Relaxed crystal structures

MnS (F-43m), relaxed in PBE:
{"group": "F-43m", "cell": {"a": 5.476}, "sites": [["Mn", "4a", 0, 0, 0], ["S", "4c", 0.25, 0.25, 0.25]]}

BaLa2MnS5 (I4/mcm), relaxed in PBE:
{"group": "I4/mcm", "cell": {"a": 8.025, "c": 13.691}, "sites": [["Ba", "4a", 0, 0, 0.25], ["La", "8h", 0.1627, 0.6627, 0], ["Mn", "4b", 0, 0.5, 0.25], ["S", "4c", 0, 0, 0], ["S", "16l", 0.1507, 0.6507, 0.636]]}

Cs2MnS2 (Ibam), relaxed in PBE:
{"group": "Ibam", "cell": {"a": 7.583, "b": 13.986, "c": 6.275}, "sites": [["Mn", "4a", 0, 0, 0.25], ["Cs", "8j", 0.1659, 0.3517, 0], ["S", "8j", 0.1705, 0.0926, 0]]}

Cs5MnS4 (I222), relaxed in PBE:
{"group": "I222", "cell": {"a": 7.019, "b": 8.716, "c": 13.658}, "sites": [["Cs", "2a", 0, 0, 0], ["Cs", "8k", 0.156, 0.1997, 0.3492], ["Mn", "2d", 0, 0.5, 0], ["S", "8k", 0.16, 0.334, 0.1037]]}

Cs5MnS3I (P1), relaxed in PBE:
{"group": "P1", "cell": {"a": 7.884, "b": 8.743, "c": 8.89, "alpha": 62.09, "beta": 89.16, "gamma": 65.79}, "sites": [["Cs", "1a", 0, 0, 0], ["Cs", "1a", 0.1664, 0.2908, 0.5347], ["Cs", "1a", 0.2582, 0.6317, 0.697], ["Cs", "1a", 0.6326, 0.0708, 0.3215], ["Cs", "1a", 0.65, 0.6279, 0.102], ["Mn", "1a", 0.1751, 0.2783, 0.1008], ["S", "1a", 0.0298, 0.124, 0.3097], ["S", "1a", 0.2211, 0.5201, 0.1184], ["S", "1a", 0.3758, 0.1271, 0.9628], ["I", "1a", 0.7694, 0.5707, 0.6965]]}

Cs4KMnS4 (C2/c), relaxed in PBE:
{"group": "C2/c", "cell": {"a": 15.615, "b": 8.005, "c": 13.873, "beta": 116.32}, "sites": [["Mn", "4e", 0, 0.2571, 0.25], ["K", "4e", 0, 0.7586, 0.25], ["S", "8f", 0.1034, 0.075, 0.2236], ["S", "8f", 0.0984, 0.4406, 0.3811], ["Cs", "8f", 0.3493, 0.9619, 0.351], ["Cs", "8f", 0.3502, 0.4488, 0.4962]]}

Rb4KMnS4 (C2/c), relaxed in PBE:
{"group": "C2/c", "cell": {"a": 14.875, "b": 8.044, "c": 13.203, "beta": 116.03}, "sites": [["Mn", "4e", 0, 0.2576, 0.25], ["K", "4e", 0, 0.7599, 0.25], ["S", "8f", 0.1086, 0.0761, 0.2225], ["S", "8f", 0.1016, 0.4416, 0.3862], ["Rb", "8f", 0.3483, 0.9501, 0.3517], ["Rb", "8f", 0.3501, 0.4328, 0.4941]]}

Cs5MnOS3 (P-1), relaxed in PBE:
{"group": "P-1", "cell": {"a": 8.801, "b": 8.492, "c": 13.351, "alpha": 86.47, "beta": 112.57, "gamma": 59.41}, "sites": [["Mn", "2i", -0.0359, 0.3, 0.2187], ["Cs", "2i", -0.0688, 0.7981, 0.197], ["S", "2i", 0.1875, 1.0043, 0.2019], ["S", "2i", 0.7502, 0.239, 0.2544], ["S", "2i", 0.1722, 0.3534, 0.3648], ["O", "2i", 0.7962, 0.5299, 0.1095], ["Cs", "2i", 0.7061, 0.6005, 0.3679], ["Cs", "2i", 0.2902, 0.3129, 0.1303], ["Cs", "2i", 0.7106, 0.0854, 0.5056], ["Cs", "2i", 0.3617, 0.7107, 0.0443]]}

Cs4PbMnS4 (I222), relaxed in PBE:
{"group": "I222", "cell": {"a": 7.535, "b": 7.099, "c": 13.95}, "sites": [["Pb", "2a", 0, 0, 0], ["Cs", "8k", 0.1537, 0.2439, 0.3511], ["Mn", "2d", 0, 0.5, 0], ["S", "8k", 0.185, 0.2905, 0.0992]]}

Cs4RbMnS4 (I222), relaxed in PBE:
{"group": "I222", "cell": {"a": 7.47, "b": 8.176, "c": 13.207}, "sites": [["Rb", "2a", 0, 0, 0], ["Cs", "8k", 0.1493, 0.2136, 0.3481], ["Mn", "2d", 0, 0.5, 0], ["S", "8k", 0.1858, 0.3262, 0.0908]]}

Cs3MnS4 (I-43m), relaxed in PBE:
{"group": "I-43m", "cell": {"a": 8.391}, "sites": [["Mn", "2a", 0, 0, 0], ["Cs", "6b", 0, 0.5, 0.5], ["S", "8c", 0.1461, 0.1461, 0.1461]]}

Cu2MnSnS4 (I-42m), relaxed in PBE:
{"group": "I-42m", "cell": {"a": 5.509, "c": 10.888}, "sites": [["Mn", "2a", 0, 0, 0], ["Sn", "2b", 0, 0, 0.5], ["Cu", "4d", 0, 0.5, 0.25], ["S", "8i", 0.2437, 0.2437, 0.1346]]}

Li2MnSnS4 (Pc), relaxed in PBE:
{"group": "Pn", "cell": {"a": 6.479, "b": 6.871, "c": 8.043, "beta": 89.85}, "sites": [["Mn", "2a", 0, 0.1707, 0], ["Li", "2a", -0.0017, 0.1663, 0.4966], ["Sn", "2a", 0.0005, 0.6706, 0.2483], ["Li", "2a", -0.0029, 0.6605, 0.7499], ["S", "2a", 0.3706, 0.1704, -0.0024], ["S", "2a", 0.3794, 0.1598, 0.5014], ["S", "2a", 0.3768, 0.6785, 0.2519], ["S", "2a", 0.3784, 0.6639, 0.7446]]}
